Relaxed crystal structures

Sc4GeTe4 (C2/m), relaxed in r2SCAN+U:
{"group": "C2/m", "cell": {"a": 13.691, "b": 4.079, "c": 10.085, "beta": 120.32}, "sites": [["Sc", "4i", 0.1915, 0, 0.2882], ["Sc", "4i", 0.4112, 0, 0.0923], ["Ge", "2a", 0, 0, 0], ["Te", "4i", 0.1955, 0, 0.8005], ["Te", "4i", 0.3973, 0, 0.5987]]}

Bi2Sn3Te6 (R-3m), relaxed in r2SCAN+U:
{"group": "R-3m", "cell": {"a": 4.464, "c": 65.442}, "sites": [["Bi", "6c", 0, 0, 0.4498], ["Sn", "3a", 0, 0, 0], ["Sn", "6c", 0, 0, 0.2764], ["Te", "6c", 0, 0, 0.085], ["Te", "6c", 0, 0, 0.1914], ["Te", "6c", 0, 0, 0.3617]]}

Bi2Sn3Te6 (R-3m), relaxed in HSEsol:
{"group": "R-3m", "cell": {"a": 4.398, "c": 63.64}, "sites": [["Bi", "6c", 0, 0, 0.4513], ["Sn", "3a", 0, 0, 0], ["Sn", "6c", 0, 0, 0.2756], ["Te", "6c", 0, 0, 0.0863], ["Te", "6c", 0, 0, 0.1891], ["Te", "6c", 0, 0, 0.3621]]}

RbHoTe4 (P4/nbm), relaxed in r2SCAN+U:
{"group": "P4/nbm", "origin": 2, "cell": {"a": 6.86, "c": 9.096}, "sites": [["Rb", "2a", 0.25, 0.25, 0], ["Ho", "2b", 0.25, 0.25, 0.5], ["Te", "8m", 0.1054, 0.8946, 0.3005]]}

Ca2Sb2O7 (Imma), relaxed in r2SCAN+U:
{"group": "Imma", "cell": {"a": 7.314, "b": 10.228, "c": 7.479}, "sites": [["Ca", "4a", 0, 0, 0], ["Ca", "4c", 0.25, 0.25, 0.25], ["Sb", "4b", 0, 0, 0.5], ["Sb", "4d", 0.25, 0.25, 0.75], ["O", "4e", 0, 0.25, 0.8472], ["O", "8h", 0, 0.0938, 0.2713], ["O", "16j", 0.2086, 0.1182, 0.5634]]}

Ca3In2O6 (Pmc21), relaxed in r2SCAN+U:
{"group": "Pmc2_1", "cell": {"a": 3.22, "b": 10.916, "c": 16.593}, "sites": [["Ca", "2a", 0, 0.1092, 0.0013], ["Ca", "2a", 0, 0.1312, 0.3954], ["Ca", "2a", 0, 0.3714, 0.6928], ["Ca", "2b", 0.5, 0.1533, 0.1881], ["Ca", "2b", 0.5, 0.3405, 0.903], ["Ca", "2b", 0.5, 0.3868, 0.5], ["In", "2a", 0, 0.0972, 0.7735], ["In", "2a", 0, 0.3824, 0.088], ["In", "2a", 0, 0.4002, 0.3122], ["In", "2b", 0.5, 0.1261, 0.5937], ["O", "2a", 0, 0.0018, 0.1404], ["O", "2a", 0, 0.1995, 0.8792], ["O", "2a", 0, 0.2543, 0.5589], ["O", "2a", 0, 0.2952, 0.2063], ["O", "2a", 0, 0.4684, 0.9656], ["O", "2b", 0.5, 0.0396, 0.4799], ["O", "2b", 0.5, 0.033, 0.3018], ["O", "2b", 0.5, 0.2075, 0.7137], ["O", "2b", 0.5, 0.25, 0.0509], ["O", "2b", 0.5, 0.2954, 0.3728], ["O", "2b", 0.5, 0.4691, 0.7919], ["O", "2b", 0.5, 0.4896, 0.6198]]}

Sr2Sb2O7 (Imma), relaxed in r2SCAN+U:
{"group": "Imma", "cell": {"a": 7.483, "b": 10.4, "c": 7.713}, "sites": [["Sr", "4a", 0, 0, 0], ["Sr", "4c", 0.25, 0.25, 0.25], ["Sb", "4b", 0, 0, 0.5], ["Sb", "4d", 0.25, 0.25, 0.75], ["O", "4e", 0, 0.25, 0.8467], ["O", "8h", 0, 0.0913, 0.2819], ["O", "16j", 0.203, 0.1188, 0.5695]]}
